Relaxed point defects in RbCdBO3 (P213)

Each is one defect in a periodic cell, named by the atoms that it adds and removes. Nearby atoms may have rearranged, and its site needn't be the most stable one. Unless it was free, the lattice is the bulk crystal's, which may come from another functional.

One interstitial H atom (B8Cd8HO24Rb8, charge +1), loosely relaxed in r2SCAN+rVV10:
49
Lattice="7.3248 7.3248 0 7.3248 0 -7.3248 0 7.3248 -7.3248" pbc="T T T"
Rb 8.206 8.262 -13.684
O 11.349 10.407 -12.518
Rb 13.769 11.918 -11.965
B 10.486 10.311 -11.468
O 9.404 11.134 -11.366
O 6.793 9.06 -11.251
O 5.756 6.997 -10.598
B 6.751 7.942 -10.428
H 11.427 8.686 -10.41
O 10.633 9.338 -10.445
Rb 9.941 13.747 -10.075
Rb 9.997 6.298 -10.021
Cd 8.33 9.934 -9.793
O 7.682 7.797 -9.412
O 7.082 4.089 -8.991
O 6.992 11.693 -9.021
Cd 6.241 6.121 -8.579
Rb 4.59 10.168 -8.376
Rb 11.988 10.137 -8.046
B 7.942 4.208 -7.904
B 7.864 11.755 -7.937
O 8.994 3.316 -7.773
O 8.827 10.768 -7.776
O 4.1 5.619 -7.745
O 11.427 5.639 -7.572
O 5.272 7.627 -7.195
O 7.771 5.234 -6.993
O 7.797 12.805 -7.046
B 4.245 6.712 -6.93
O 12.504 7.634 -6.792
B 11.518 6.668 -6.648
Rb 8.376 8.207 -6.519
Cd 2.517 4.835 -6.212
Cd 9.848 4.673 -6.129
O 3.446 6.907 -5.815
O 10.651 6.72 -5.572
O 3.965 3.224 -5.317
Cd 5.041 8.481 -5.215
Cd 4.74 1.11 -4.743
Rb 6.353 4.66 -4.549
B 3.047 3.09 -4.298
O 1.997 3.981 -4.172
O 6.908 8.963 -4.126
O 3.162 2.034 -3.398
B 6.545 8.15 -3.072
O 5.264 7.59 -3.04
Cd 1.151 2.525 -2.565
O 7.443 7.896 -2.057
Cd 6.096 6.36 -1.118

One interstitial H atom (B8Cd8HO24Rb8, charge -1), loosely relaxed in r2SCAN+rVV10:
49
Lattice="7.3248 7.3248 0 7.3248 0 -7.3248 0 7.3248 -7.3248" pbc="T T T"
Rb 8.222 8.223 -13.755
O 11.366 10.584 -12.601
Rb 13.742 11.916 -11.895
O 9.372 11.354 -11.399
O 6.831 8.948 -11.339
B 10.697 10.697 -11.281
O 10.589 9.375 -10.614
O 5.637 7.048 -10.51
H 11.444 11.456 -10.524
B 6.699 7.933 -10.41
Rb 10.068 6.47 -10.11
Rb 10.07 13.741 -10.066
Cd 8.516 9.858 -9.967
O 7.6 7.805 -9.369
O 7.048 4.137 -9.012
O 6.98 11.398 -8.989
Cd 6.161 6.161 -8.485
Rb 4.549 10.064 -8.184
Rb 11.917 10.079 -8.234
B 7.936 4.241 -7.953
B 7.88 11.526 -7.946
O 8.953 3.311 -7.823
O 8.915 10.624 -7.789
O 11.396 5.667 -7.676
O 4.132 5.642 -7.608
O 7.809 5.281 -7.053
O 7.767 12.6 -7.069
O 12.604 7.58 -6.884
B 11.527 6.706 -6.772
O 5.281 7.598 -6.846
B 4.237 6.701 -6.72
Rb 8.178 8.175 -6.474
Cd 2.506 4.749 -6.236
Cd 9.861 4.682 -6.14
O 3.309 6.832 -5.702
O 10.627 6.86 -5.735
O 3.982 3.2 -5.293
Cd 4.748 1.092 -4.821
Cd 4.686 8.512 -4.795
Rb 6.475 4.543 -4.586
B 3.084 3.082 -4.245
O 2.037 3.981 -4.128
O 6.865 8.915 -4.028
O 3.201 2.035 -3.347
O 5.666 6.978 -3.259
B 6.706 7.88 -3.126
Cd 1.093 2.504 -2.578
O 7.578 7.769 -2.047
Cd 6.158 6.157 -1.17

One interstitial H atom (B8Cd8HO24Rb8, atomic moments summing to 0.9 μB), loosely relaxed in r2SCAN+rVV10:
49
Lattice="7.3248 7.3248 0 7.3248 0 -7.3248 0 7.3248 -7.3248" pbc="T T T"
Rb 8.225 8.221 -13.752
O 11.327 10.543 -12.607
Rb 13.747 11.941 -11.908
O 9.364 11.318 -11.441
O 6.815 8.967 -11.328
B 10.692 10.692 -11.282
O 10.548 9.371 -10.648
O 5.644 7.059 -10.478
H 11.427 11.441 -10.544
B 6.693 7.953 -10.397
Rb 10.036 6.4 -10.071
Cd 8.482 9.867 -9.978
Rb 10.063 13.742 -10.038
O 7.605 7.849 -9.357
O 7.06 4.169 -9.005
O 7.021 11.431 -9.043
Cd 6.191 6.189 -8.461
Rb 4.589 10.031 -8.255
Rb 11.938 10.069 -8.231
B 7.957 4.252 -7.959
B 7.911 11.548 -7.986
O 8.97 3.318 -7.837
O 8.95 10.647 -7.846
O 4.17 5.646 -7.596
O 11.428 5.612 -7.63
O 7.859 5.296 -7.05
O 7.783 12.602 -7.092
O 12.603 7.558 -6.867
O 5.298 7.604 -6.803
B 4.255 6.697 -6.701
B 11.549 6.668 -6.737
Rb 8.229 8.228 -6.424
Cd 2.516 4.743 -6.246
Cd 9.875 4.67 -6.172
O 3.321 6.818 -5.688
O 10.651 6.805 -5.697
O 3.96 3.172 -5.314
Cd 4.741 1.084 -4.81
Cd 4.673 8.481 -4.783
Rb 6.401 4.589 -4.617
B 3.059 3.057 -4.268
O 2.013 3.957 -4.157
O 6.811 8.955 -3.999
O 3.171 2.009 -3.37
O 5.608 7.029 -3.224
B 6.667 7.916 -3.102
Cd 1.087 2.514 -2.584
O 7.557 7.78 -2.049
Cd 6.167 6.166 -1.16
